Relaxed surfaces of KTaGeO5 (Pnna)

Miller indices refer to the conventional cell with roughly a = 13.4 Å, b = 11.1 Å, c = 6.7 Å. A slab's termination, or an adsorbate's site, needn't be the most stable one. Unless it was free, the lattice is the bulk crystal's, which may come from another functional.

A (201) slab (16 Ge, 16 K, 80 O and 16 Ta atoms), relaxed in RPBE with the first 42 atoms held:
128
Lattice="11.2045 0 0 0 19.3799 0 0 0 25.2188" pbc="T T F"
O 4.19 8.485 10.782
Ge 2.801 18.794 10.859
Ge 0 2.73 11.045
Ta 8.403 4.733 11.33
Ta 5.602 7.224 11.398
Ta 5.602 16.914 11.398
Ta 2.801 9.715 11.467
Ge 0 11.718 11.752
Ge 8.403 15.034 11.937
O 7.014 5.963 12.015
O 0.242 13.452 12.092
O 4.201 6.123 12.327
O 8.019 13.33 12.257
K 4.276 13.371 12.332
O 1.41 10.848 12.387
O 5.844 18.649 12.441
O 7.003 15.992 12.505
K 9.879 18.409 12.524
O 9.793 5.425 12.556
O 4.192 10.642 12.594
O 9.794 11.088 12.625
O 2.417 18.485 12.565
O 8.019 3.245 12.654
K 4.276 3.321 12.694
O 1.401 5.738 12.714
O 4.19 16.305 12.663
O 0.242 3.081 12.777
O 7.013 10.882 12.832
K 9.879 8.359 12.887
O 9.804 15.607 12.892
O 2.417 8.4 12.962
O 5.844 8.277 13.127
O 1.412 15.767 13.204
Ge 2.801 6.696 13.282
Ge 5.602 10.012 13.467
Ta 0 4.816 13.821
Ta 8.403 12.015 13.752
Ta 0 14.506 13.821
Ta 2.801 16.997 13.889
Ge 5.602 19 14.174
Ge 8.403 2.936 14.359
O 9.793 13.245 14.437
K 10.844 14.106 6.648
O 9.572 16.139 7.525
O 7.514 7.547 7.557
O 10.31 0.881 7.768
K 5.043 8.187 7.842
O 0.975 10.331 7.841
K 8.6 2.922 8.012
O 0.736 7.363 7.971
O 7.013 15.543 8.044
O 4.452 3.126 8.269
O 1.785 1.146 8.443
O 1.489 13.296 8.364
O 6.118 12.757 8.801
Ta 0.258 8.822 8.856
Ge 1.411 11.704 8.968
Ge 6.087 14.425 9.012
Ta 8.569 16.565 8.971
Ta 11.183 0.045 9.087
Ge 8.171 7.525 9.126
Ta 2.901 2.373 9.317
O 9.594 8.72 9.325
O 9.841 18.038 9.468
Ge 5.228 4.282 9.585
O 5.2 6.091 9.668
O 1.49 18.204 9.793
O 8.798 6.026 9.895
O 1.326 3.321 9.99
K 1.998 5.964 9.991
O 2.77 11.041 9.991
O 11.054 11.445 9.999
O 6.866 3.806 10.068
K 7.728 11.052 10.097
O 7.025 17.324 10.103
O 8.981 15.169 10.228
K 1.263 15.421 10.193
O 4.213 17.837 10.35
O 9.738 3.511 10.417
O 6.966 8.221 10.351
O 1.316 8.719 10.421
O 5.222 15.11 10.389
O 3.734 3.899 10.488
O 10.987 0.986 10.745
O 3.338 1.148 10.711
O 8.94 1.202 14.508
O 5.385 1.364 14.474
O 9.336 17.831 14.731
O 10.824 6.62 14.83
O 6.918 13.011 14.798
O 4.136 18.219 14.802
O 9.815 3.893 14.869
O 1.363 13.509 14.867
K 6.865 6.309 15.026
O 3.379 6.561 14.99
O 1.423 4.406 15.116
K 2.126 10.678 15.121
O 5.452 10.285 15.22
O 8.372 10.689 15.228
K 7.6 15.766 15.228
O 1.263 17.924 15.151
O 6.928 18.408 15.229
O 3.196 15.704 15.324
O 7.092 3.526 15.426
O 10.802 15.639 15.551
Ge 10.83 17.448 15.634
O 4.239 3.691 15.751
O 3.991 13.01 15.894
Ta 8.504 19.356 15.901
Ta 5.58 2.305 16.132
Ge 2.569 14.205 16.093
Ta 2.967 5.165 16.247
Ge 0.485 7.305 16.207
Ge 7.013 10.026 16.25
O 0.516 8.973 16.418
Ta 5.86 12.908 16.362
O 7.387 1.204 16.776
O 7.091 8.434 16.855
O 10.055 18.604 16.95
O 1.411 6.186 17.175
O 6.338 14.366 17.248
K 2.997 18.808 17.206
O 6.577 11.399 17.378
K 10.646 13.542 17.377
O 4.708 1.469 17.451
O 3.97 5.591 17.694
O 1.912 14.182 17.662
K 5.242 7.624 18.571

A (201) slab (16 Ge, 16 K, 80 O and 16 Ta atoms), relaxed in RPBE with the first 82 atoms held:
128
Lattice="11.2045 0 0 0 19.3799 0 0 0 25.2188" pbc="T T F"
K 10.844 14.106 5.398
O 7.514 7.547 6.307
O 9.572 16.139 6.275
O 10.31 0.881 6.518
K 5.043 8.187 6.592
O 0.975 10.331 6.591
O 0.736 7.363 6.721
K 8.6 2.922 6.762
O 7.013 15.543 6.794
O 4.452 3.126 7.019
O 1.489 13.296 7.114
O 1.785 1.146 7.193
Ta 0.258 8.822 7.606
O 6.118 12.757 7.551
Ge 1.411 11.704 7.718
Ta 8.569 16.565 7.721
Ta 11.183 0.045 7.837
Ge 6.087 14.425 7.762
Ge 8.171 7.525 7.876
Ta 2.901 2.373 8.067
O 9.594 8.72 8.075
O 9.841 18.038 8.218
Ge 5.228 4.282 8.335
O 5.2 6.091 8.418
O 1.49 18.204 8.543
O 8.798 6.026 8.645
O 1.326 3.321 8.74
K 1.998 5.964 8.741
O 2.77 11.041 8.741
O 11.054 11.445 8.749
O 6.866 3.806 8.818
K 7.728 11.052 8.847
K 1.263 15.421 8.943
O 7.025 17.324 8.853
O 8.981 15.169 8.978
O 6.966 8.221 9.101
O 5.222 15.11 9.139
O 4.213 17.837 9.1
O 9.738 3.511 9.167
O 3.734 3.899 9.238
O 1.316 8.719 9.171
O 10.987 0.986 9.495
O 3.338 1.148 9.461
O 4.19 8.485 9.532
Ge 2.801 18.794 9.609
Ge 0 2.73 9.795
Ta 8.403 4.733 10.08
Ta 5.602 7.224 10.148
Ta 5.602 16.914 10.148
Ta 2.801 9.715 10.217
Ge 0 11.718 10.502
Ge 8.403 15.034 10.687
O 7.014 5.963 10.765
O 0.242 13.452 10.842
O 8.019 13.33 11.007
O 4.201 6.123 11.077
O 1.41 10.848 11.137
K 4.276 13.371 11.082
O 5.844 18.649 11.191
O 9.793 5.425 11.306
O 4.192 10.642 11.344
O 7.003 15.992 11.255
K 9.879 18.409 11.274
O 2.417 18.485 11.315
O 8.019 3.245 11.404
K 4.276 3.321 11.444
O 9.794 11.088 11.375
O 4.19 16.305 11.413
O 0.242 3.081 11.527
O 1.401 5.738 11.464
K 9.879 8.359 11.637
O 7.013 10.882 11.582
O 9.804 15.607 11.642
O 2.417 8.4 11.712
O 5.844 8.277 11.877
Ge 2.801 6.696 12.032
O 1.412 15.767 11.954
Ge 5.602 10.012 12.217
Ta 8.403 12.015 12.502
Ta 0 4.816 12.571
Ta 0 14.506 12.571
Ta 2.801 16.997 12.639
Ge 5.542 18.906 12.909
Ge 8.414 3.045 13.127
O 5.328 1.285 13.233
O 9.782 13.2 13.194
O 8.938 1.282 13.299
O 6.905 13.011 13.544
O 9.321 17.844 13.466
O 10.868 6.638 13.566
O 1.347 13.504 13.619
O 4.106 18.171 13.608
O 9.808 3.972 13.676
O 3.378 6.552 13.738
K 6.724 6.327 13.812
O 1.416 4.389 13.856
K 2.13 10.661 13.875
O 1.249 17.924 13.891
O 6.92 18.396 13.941
O 5.443 10.281 13.969
O 8.362 10.682 13.98
K 7.615 15.759 13.993
O 3.183 15.686 14.06
O 7.051 3.548 14.164
O 10.786 15.645 14.287
Ge 10.811 17.46 14.374
O 4.224 3.677 14.453
Ta 8.479 -0.001 14.618
O 3.977 13.001 14.648
Ge 2.56 14.197 14.845
Ta 5.563 2.268 14.854
Ta 2.977 5.14 14.984
Ge 0.511 7.292 14.967
Ge 7.003 10.026 15.003
Ta 5.851 12.907 15.109
O 0.553 8.956 15.207
O 7.329 1.189 15.512
O 7.068 8.437 15.618
O 10.035 18.631 15.676
O 1.42 6.152 15.927
O 6.327 14.367 15.993
K 2.903 18.902 15.958
O 6.57 11.404 16.127
K 10.633 13.516 16.117
O 4.655 1.506 16.194
O 3.998 5.573 16.416
O 1.893 14.182 16.409
K 5.23 7.613 17.341

A (201) slab with H added as an adsorbate (16 Ge, 1 H, 16 K, 80 O and 16 Ta atoms), relaxed in RPBE with the first 82 atoms held:
129
Lattice="11.2045 0 0 0 19.3799 0 0 0 25.2188" pbc="T T F"
K 10.844 14.106 5.398
O 7.514 7.547 6.307
O 9.572 16.139 6.275
O 10.31 0.881 6.518
K 5.043 8.187 6.592
O 0.975 10.331 6.591
O 0.736 7.363 6.721
K 8.6 2.922 6.762
O 7.013 15.543 6.794
O 4.452 3.126 7.019
O 1.489 13.296 7.114
O 1.785 1.146 7.193
Ta 0.258 8.822 7.606
O 6.118 12.757 7.551
Ge 1.411 11.704 7.718
Ta 8.569 16.565 7.721
Ta 11.183 0.045 7.837
Ge 6.087 14.425 7.762
Ge 8.171 7.525 7.876
Ta 2.901 2.373 8.067
O 9.594 8.72 8.075
O 9.841 18.038 8.218
Ge 5.228 4.282 8.335
O 5.2 6.091 8.418
O 1.49 18.204 8.543
O 8.798 6.026 8.645
O 1.326 3.321 8.74
K 1.998 5.964 8.741
O 2.77 11.041 8.741
O 11.054 11.445 8.749
O 6.866 3.806 8.818
K 7.728 11.052 8.847
K 1.263 15.421 8.943
O 7.025 17.324 8.853
O 8.981 15.169 8.978
O 6.966 8.221 9.101
O 5.222 15.11 9.139
O 4.213 17.837 9.1
O 9.738 3.511 9.167
O 3.734 3.899 9.238
O 1.316 8.719 9.171
O 10.987 0.986 9.495
O 3.338 1.148 9.461
O 4.19 8.485 9.532
Ge 2.801 18.794 9.609
Ge 0 2.73 9.795
Ta 8.403 4.733 10.08
Ta 5.602 7.224 10.148
Ta 5.602 16.914 10.148
Ta 2.801 9.715 10.217
Ge 0 11.718 10.502
Ge 8.403 15.034 10.687
O 7.014 5.963 10.765
O 0.242 13.452 10.842
O 8.019 13.33 11.007
O 4.201 6.123 11.077
O 1.41 10.848 11.137
K 4.276 13.371 11.082
O 5.844 18.649 11.191
O 9.793 5.425 11.306
O 4.192 10.642 11.344
O 7.003 15.992 11.255
K 9.879 18.409 11.274
O 2.417 18.485 11.315
O 8.019 3.245 11.404
K 4.276 3.321 11.444
O 9.794 11.088 11.375
O 4.19 16.305 11.413
O 0.242 3.081 11.527
O 1.401 5.738 11.464
K 9.879 8.359 11.637
O 7.013 10.882 11.582
O 9.804 15.607 11.642
O 2.417 8.4 11.712
O 5.844 8.277 11.877
Ge 2.801 6.696 12.032
O 1.412 15.767 11.954
Ge 5.602 10.012 12.217
Ta 8.403 12.015 12.502
Ta 0 4.816 12.571
Ta 0 14.506 12.571
Ta 2.801 16.997 12.639
Ge 5.561 18.917 12.921
Ge 8.391 3.068 13.128
O 5.274 1.295 13.166
O 9.762 13.223 13.195
O 10.803 6.572 13.488
O 6.885 13.059 13.53
O 9.405 17.797 13.532
O 1.311 13.426 13.608
O 4.191 18.075 13.638
O 8.758 1.352 13.688
O 9.716 4.01 13.71
O 3.337 6.556 13.735
K 7.452 6.449 13.849
O 1.337 17.836 13.841
O 1.297 4.36 13.923
K 2.147 10.356 13.853
K 7.677 15.708 13.947
O 5.454 10.319 13.97
O 8.341 10.743 14.008
O 3.252 15.585 13.99
O 6.951 18.494 14.018
O 6.93 3.569 14.095
O 10.846 15.577 14.308
Ge 10.949 17.372 14.422
O 3.841 3.586 14.49
O 3.926 12.851 14.511
Ta 5.361 2.542 14.629
Ge 2.575 14.1 14.734
Ta 8.618 19.191 14.755
O 0.311 9.024 14.999
Ge 6.987 10.079 15.035
Ta 5.775 12.92 15.04
Ta 2.694 5.325 15.066
Ge 11.092 7.35 15.173
O 7.071 8.504 15.67
O 10.265 18.458 15.717
O 1.326 6.366 15.888
O 6.023 14.481 15.885
K 10.834 13.192 16.028
O 6.544 11.499 16.119
O 5.578 1.695 16.187
K 4.118 16.655 16.313
O 3.899 5.457 16.422
O 2.077 14.264 16.362
O 7.849 0.205 16.454
H 7.003 0.737 16.521
K 5.267 7.397 17.29

A (201) slab with H added as an adsorbate (16 Ge, 1 H, 16 K, 80 O and 16 Ta atoms), relaxed in RPBE with the first 82 atoms held:
129
Lattice="11.2045 0 0 0 19.3799 0 0 0 25.2188" pbc="T T F"
K 10.844 14.106 5.398
O 7.514 7.547 6.307
O 9.572 16.139 6.275
O 10.31 0.881 6.518
K 5.043 8.187 6.592
O 0.975 10.331 6.591
O 0.736 7.363 6.721
K 8.6 2.922 6.762
O 7.013 15.543 6.794
O 4.452 3.126 7.019
O 1.489 13.296 7.114
O 1.785 1.146 7.193
Ta 0.258 8.822 7.606
O 6.118 12.757 7.551
Ge 1.411 11.704 7.718
Ta 8.569 16.565 7.721
Ta 11.183 0.045 7.837
Ge 6.087 14.425 7.762
Ge 8.171 7.525 7.876
Ta 2.901 2.373 8.067
O 9.594 8.72 8.075
O 9.841 18.038 8.218
Ge 5.228 4.282 8.335
O 5.2 6.091 8.418
O 1.49 18.204 8.543
O 8.798 6.026 8.645
O 1.326 3.321 8.74
K 1.998 5.964 8.741
O 2.77 11.041 8.741
O 11.054 11.445 8.749
O 6.866 3.806 8.818
K 7.728 11.052 8.847
K 1.263 15.421 8.943
O 7.025 17.324 8.853
O 8.981 15.169 8.978
O 6.966 8.221 9.101
O 5.222 15.11 9.139
O 4.213 17.837 9.1
O 9.738 3.511 9.167
O 3.734 3.899 9.238
O 1.316 8.719 9.171
O 10.987 0.986 9.495
O 3.338 1.148 9.461
O 4.19 8.485 9.532
Ge 2.801 18.794 9.609
Ge 0 2.73 9.795
Ta 8.403 4.733 10.08
Ta 5.602 7.224 10.148
Ta 5.602 16.914 10.148
Ta 2.801 9.715 10.217
Ge 0 11.718 10.502
Ge 8.403 15.034 10.687
O 7.014 5.963 10.765
O 0.242 13.452 10.842
O 8.019 13.33 11.007
O 4.201 6.123 11.077
O 1.41 10.848 11.137
K 4.276 13.371 11.082
O 5.844 18.649 11.191
O 9.793 5.425 11.306
O 4.192 10.642 11.344
O 7.003 15.992 11.255
K 9.879 18.409 11.274
O 2.417 18.485 11.315
O 8.019 3.245 11.404
K 4.276 3.321 11.444
O 9.794 11.088 11.375
O 4.19 16.305 11.413
O 0.242 3.081 11.527
O 1.401 5.738 11.464
K 9.879 8.359 11.637
O 7.013 10.882 11.582
O 9.804 15.607 11.642
O 2.417 8.4 11.712
O 5.844 8.277 11.877
Ge 2.801 6.696 12.032
O 1.412 15.767 11.954
Ge 5.602 10.012 12.217
Ta 8.403 12.015 12.502
Ta 0 4.816 12.571
Ta 0 14.506 12.571
Ta 2.801 16.997 12.639
Ge 5.523 18.877 12.902
O 5.315 1.307 13.076
Ge 8.377 3.208 13.127
O 9.787 13.215 13.154
O 6.889 13.063 13.516
O 11.096 6.565 13.613
O 4.092 18.192 13.635
O 9.698 4.144 13.743
O 1.465 4.214 13.733
O 3.329 6.345 13.699
O 1.335 13.519 13.669
O 8.617 1.558 13.768
K 1.961 10.557 13.856
O 1.404 17.807 13.936
O 6.777 3.702 13.956
O 5.451 10.316 13.97
O 8.356 10.741 14.002
O 3.321 15.613 13.964
K 7.739 15.735 14.001
O 6.846 18.327 14.01
O 9.646 18.319 14.017
O 10.719 15.641 14.208
K 6.401 6.501 14.298
Ta 5.571 2.378 14.61
Ge 11.052 17.352 14.605
O 3.919 12.907 14.668
Ge 2.608 14.183 14.786
Ta 8.213 0.05 14.89
O 3.883 3.07 15.008
Ta 2.891 4.974 15.024
Ge 6.994 10.103 15.056
Ta 5.82 12.972 15.067
Ge 0.317 7.113 15.34
O 1.251 8.592 15.423
O 6.49 1.193 15.681
O 7.037 8.567 15.753
O 6.189 14.498 15.909
O 4.353 5.526 15.99
O 1.559 5.795 16.08
O 6.57 11.546 16.118
K 3.293 17.14 16.276
O 2.111 14.585 16.379
O 11.06 17.424 16.414
O 8.8 19.097 16.537
K 3.628 7.965 16.738
H 10.34 18.061 16.669
K 10.816 14.503 16.775
